Relaxed structures: P42/mnm GeO2(100) on F-43m SiC(100)

3 cells of GeO2(100) on 4 of SiC(100), with [010] along [001]; the film is strained by +0.9% and −1.1% in the plane and +0.2% along its normal. The learned potential PET-MAD placed the film on the substrate, for up to three pairs of terminations. DFT then relaxed up to 6 Å on each side of the interface, with the rest of the substrate held and the rest of the film rigid, and the same atoms of each slab alone.

The interface (36 C, 24 Ge, 48 O and 36 Si atoms), relaxed in r2SCAN+rVV10:
144
Lattice="3.0762 3.0762 0 -6.1523 6.1523 0 0 0 51.2" pbc="T T F"
C -1.54 3.111 6.862
C -4.616 6.187 6.862
Si -2.813 3.08 8.02
Si -0.267 3.081 8.019
Si -5.89 6.156 8.02
Si -3.343 6.157 8.019
C -0.004 1.541 9.069
C -3.08 4.617 9.069
C 0.003 4.617 9.069
C -3.073 7.693 9.069
Si 1.538 1.551 10.168
Si -1.538 4.627 10.168
Si 1.539 4.606 10.17
Si -1.538 7.682 10.17
C -1.54 3.078 11.242
C 1.538 3.078 11.248
C -4.616 6.154 11.242
C -1.538 6.154 11.248
Si 0 0 12.34
Si -3.076 3.077 12.34
Si -0.002 3.076 12.338
Si -3.078 6.153 12.338
C 0 1.538 13.418
C -3.076 4.614 13.418
C 0 4.614 13.418
C -3.076 7.69 13.418
Si -1.538 1.538 14.505
Si 1.538 1.538 14.505
Si -4.614 4.614 14.505
Si -1.538 4.614 14.505
C -1.538 3.076 15.593
C 1.538 3.076 15.593
C -4.614 6.152 15.593
C -1.538 6.152 15.593
Si 0 0 16.681
Si -3.076 3.076 16.681
Si 0 3.076 16.681
Si -3.076 6.152 16.681
C 0 1.538 17.768
C -3.076 4.614 17.768
C 0 4.614 17.768
C -3.076 7.69 17.768
Si -1.538 1.538 18.856
Si 1.538 1.538 18.856
Si -4.614 4.614 18.856
Si -1.538 4.614 18.856
C -1.538 3.076 19.943
C 1.538 3.076 19.943
C -4.614 6.152 19.943
C -1.538 6.152 19.943
Si -0.009 0.013 21.025
Si -3.061 3.067 21.041
Si -0.003 3.087 21.047
Si -3.065 6.147 21.026
C -0.039 1.551 22.126
C -3.017 4.598 22.112
C -3.074 7.701 22.081
C 0.018 4.62 22.164
Si 1.52 1.545 23.145
Si -4.58 4.61 23.121
Si -1.548 1.552 23.306
Si -1.489 4.618 23.282
C -4.569 6.146 24.138
C 1.514 3.026 24.317
C -1.506 6.209 24.262
C -1.486 3.105 24.511
Si -2.997 9.1 25.191
Si -3.085 6.25 25.275
Si -3.125 3.356 25.45
Si 0.14 2.788 25.639
O -3.042 7.693 26.069
C 0.213 1.155 26.359
C -3.075 4.894 26.419
O -0.429 5.332 26.59
O 0.617 3.395 27.281
Ge 2.441 3.593 27.806
Ge -4.055 5.006 27.923
Ge -0.056 4.926 28.229
O -2.555 8.679 28.793
O -1.471 1.648 28.981
O -0.495 6.597 28.966
O -3.216 5.963 29.349
O 1.024 1.99 29.539
O -1.015 4.092 29.493
Ge -0.517 2.445 30.383
Ge -2.675 4.464 30.396
Ge -4.715 6.578 30.357
O -0.208 0.767 31.222
O -2.21 2.852 31.2
O -4.311 4.898 31.209
O 0.325 3.379 31.744
O -1.716 5.429 31.695
O -3.758 7.447 31.723
Ge 1.969 2.95 32.573
Ge -0.082 5.001 32.573
Ge -2.133 7.052 32.573
O 1.544 4.579 33.426
O -0.507 6.63 33.426
O -2.558 8.681 33.426
O 1.032 2.016 33.924
O -1.019 4.067 33.924
O -3.07 6.118 33.924
Ge -0.594 2.437 34.777
Ge -2.645 4.487 34.777
Ge -4.696 6.538 34.777
O -0.17 0.808 35.631
O -2.22 2.859 35.631
O -4.271 4.909 35.631
O 0.342 3.372 36.129
O -1.709 5.423 36.129
O -3.759 7.473 36.129
Ge 1.969 2.95 36.982
Ge -0.082 5.001 36.982
Ge -2.133 7.052 36.982
O 1.544 4.579 37.836
O -0.507 6.63 37.836
O -2.558 8.681 37.836
O 1.032 2.016 38.334
O -1.019 4.067 38.334
O -3.07 6.118 38.334
Ge -0.594 2.437 39.187
Ge -2.645 4.487 39.187
Ge -4.696 6.538 39.187
O -0.174 0.807 40.032
O -2.224 2.858 40.032
O -4.275 4.909 40.032
O 0.339 3.371 40.553
O -1.712 5.422 40.553
O -3.762 7.473 40.553
Ge 1.972 2.952 41.392
Ge -0.079 5.003 41.392
Ge -2.13 7.053 41.392
O -1.48 1.55 42.2
O -3.531 3.601 42.2
O -5.582 5.652 42.2
O 1.14 2.118 42.828
O -0.911 4.169 42.828
O -2.962 6.22 42.828
Ge -0.648 2.381 43.599
Ge -2.699 4.432 43.599
Ge -4.749 6.483 43.599
O 0.007 0.985 44.564
O -2.044 3.036 44.564
O -4.095 5.087 44.564

The strained slab of P42/mnm GeO2(100) alone (24 Ge and 48 O atoms), relaxed in r2SCAN+rVV10:
72
Lattice="3.0762 3.0762 0 -6.1523 6.1523 0 0 0 30.72" pbc="T T F"
O 1.26 3.901 6.675
O -0.791 5.952 6.676
O -2.842 8.002 6.676
Ge 2.656 3.246 7.641
Ge 0.605 5.297 7.641
Ge -1.446 7.348 7.641
O -0.685 1.957 8.413
O -2.734 4.009 8.412
O -4.785 6.06 8.412
O 1.823 2.416 9.041
O -0.227 4.466 9.041
O -2.278 6.517 9.041
Ge 0.148 2.791 9.849
Ge -1.903 4.842 9.849
Ge -3.953 6.893 9.849
O 0.566 1.159 10.688
O -1.485 3.211 10.688
O -3.536 5.261 10.687
O 1.078 3.722 11.21
O -0.972 5.773 11.208
O -3.023 7.824 11.21
Ge 2.71 3.302 12.053
Ge 0.659 5.353 12.053
Ge -1.392 7.404 12.053
O -0.791 1.855 12.907
O -2.842 3.906 12.907
O -4.893 5.956 12.907
O 1.773 2.368 13.405
O -0.278 4.419 13.405
O -2.329 6.47 13.405
Ge 0.147 2.789 14.258
Ge -1.904 4.839 14.258
Ge -3.955 6.89 14.258
O 0.571 1.16 15.112
O -1.48 3.211 15.112
O -3.53 5.261 15.112
O 1.083 3.724 15.61
O -0.968 5.774 15.61
O -3.018 7.825 15.61
Ge 2.71 3.302 16.463
Ge 0.659 5.353 16.463
Ge -1.392 7.404 16.463
O -0.791 1.855 17.317
O -2.842 3.906 17.317
O -4.893 5.956 17.317
O 1.773 2.368 17.814
O -0.278 4.419 17.814
O -2.329 6.47 17.814
Ge 0.147 2.789 18.668
Ge -1.904 4.839 18.668
Ge -3.955 6.89 18.668
O 0.567 1.159 19.512
O -1.484 3.21 19.512
O -3.534 5.261 19.512
O 1.08 3.723 20.033
O -0.971 5.774 20.033
O -3.021 7.825 20.033
Ge 2.713 3.304 20.872
Ge 0.662 5.355 20.872
Ge -1.389 7.405 20.872
O -0.74 1.902 21.68
O -2.79 3.953 21.68
O -4.841 6.004 21.68
O 1.881 2.47 22.308
O -0.17 4.521 22.308
O -2.221 6.572 22.308
Ge 0.093 2.733 23.079
Ge -1.958 4.784 23.079
Ge -4.008 6.835 23.079
O 0.748 1.337 24.045
O -1.303 3.388 24.045
O -3.354 5.439 24.045

The interface (36 C, 24 Ge, 48 O and 36 Si atoms), relaxed in r2SCAN+rVV10:
144
Lattice="3.0762 3.0762 0 -6.1523 6.1523 0 0 0 53.76" pbc="T T F"
Si 1.528 1.548 7.327
Si -1.548 4.625 7.327
C 1.538 2.413 8.97
C -1.538 3.746 8.967
C -1.538 5.489 8.97
C -4.614 6.822 8.967
Si 0 0.004 9.907
Si -3.076 3.081 9.907
Si -0.002 3.078 9.908
Si -3.078 6.155 9.908
C -0.082 1.541 11.013
C -3.158 4.617 11.013
C 0.082 4.617 11.011
C -2.994 7.693 11.011
Si -1.538 1.54 12.144
Si 1.538 1.54 12.074
Si -4.615 4.616 12.144
Si -1.539 4.617 12.074
C -1.538 3.093 13.194
C 1.538 3.063 13.194
C -1.539 6.139 13.194
C -4.615 6.169 13.194
Si 0 0 14.28
Si -3.076 3.076 14.28
Si 0 3.076 14.28
Si -3.076 6.152 14.28
C 0 1.538 15.367
C -3.076 4.614 15.367
C 0 4.614 15.367
C -3.076 7.69 15.367
Si -1.538 1.538 16.455
Si 1.538 1.538 16.455
Si -4.614 4.614 16.455
Si -1.538 4.614 16.455
C -1.538 3.076 17.542
C 1.538 3.076 17.542
C -4.614 6.152 17.542
C -1.538 6.152 17.542
Si 0 0 18.63
Si -3.076 3.076 18.63
Si 0 3.076 18.63
Si -3.076 6.152 18.63
C 0 1.538 19.717
C -3.076 4.614 19.717
C 0 4.614 19.717
C -3.076 7.69 19.717
Si -1.538 1.538 20.805
Si 1.538 1.538 20.805
Si -4.614 4.614 20.805
Si -1.538 4.614 20.805
C -1.538 3.078 21.894
C 1.529 3.079 21.89
C -4.609 6.15 21.89
C -1.541 6.15 21.894
Si -0.004 3.087 22.994
Si 3.074 3.077 22.963
Si -3.075 6.145 22.992
Si -0.002 6.151 22.984
C -0.002 1.526 24.052
C -3.078 4.592 24.085
C -0.005 4.636 24.092
C -3.079 7.704 24.051
Si 1.534 1.542 25.149
Si -1.522 1.547 25.182
Si -1.547 4.614 25.22
Si -1.555 7.688 25.177
C 1.514 3.07 26.205
C -4.595 6.156 26.206
C -1.664 6.167 26.245
C -1.436 3.065 26.259
Si 0.053 3.067 27.198
Si -3.14 6.262 27.199
O 0.223 2.995 28.812
O -3.302 6.652 28.769
O -1.549 4.829 29.162
Ge 0.056 0.297 29.587
Ge -0.15 4.225 30.097
Ge -2.127 6.256 30.097
O 1.565 4.022 30.705
O -2.373 7.968 30.713
O -0.383 6.006 30.829
O 0.906 1.157 31.234
O -3.016 5.441 31.448
O -0.959 3.378 31.466
Ge -0.62 1.669 32.218
Ge -4.725 5.785 32.214
Ge -2.649 3.753 32.25
O 2.849 3.095 33.05
O 0.827 5.172 33.065
O -1.225 7.232 33.066
O 0.316 2.596 33.576
O -1.739 4.665 33.6
O -3.804 6.718 33.575
Ge 1.945 2.193 34.425
Ge -0.106 4.244 34.425
Ge -2.157 6.295 34.425
O 1.52 3.822 35.279
O -0.531 5.873 35.279
O -2.582 7.924 35.279
O 1.008 1.259 35.777
O -1.043 3.31 35.777
O -3.094 5.361 35.777
Ge -0.618 1.68 36.63
Ge -2.669 3.731 36.63
Ge -4.72 5.782 36.63
O 2.882 3.127 37.484
O 0.832 5.178 37.484
O -1.219 7.229 37.484
O 0.318 2.615 37.982
O -1.733 4.666 37.982
O -3.783 6.717 37.982
Ge 1.945 2.193 38.835
Ge -0.106 4.244 38.835
Ge -2.157 6.295 38.835
O 1.52 3.822 39.689
O -0.531 5.873 39.689
O -2.582 7.924 39.689
O 1.008 1.259 40.187
O -1.043 3.31 40.187
O -3.094 5.361 40.187
Ge -0.618 1.68 41.04
Ge -2.669 3.731 41.04
Ge -4.72 5.782 41.04
O 2.878 3.127 41.885
O 0.828 5.178 41.885
O -1.223 7.228 41.885
O 0.315 2.615 42.405
O -1.736 4.665 42.405
O -3.786 6.716 42.405
Ge 1.948 2.195 43.244
Ge -0.103 4.246 43.244
Ge -2.154 6.297 43.244
O 1.572 3.87 44.052
O -0.479 5.921 44.052
O -2.53 7.971 44.052
O 1.116 1.362 44.681
O -0.935 3.413 44.681
O -2.986 5.463 44.681
Ge -0.672 1.625 45.452
Ge -2.723 3.675 45.452
Ge -4.774 5.726 45.452
O -0.017 0.229 46.417
O -2.068 2.279 46.417
O -4.119 4.33 46.417
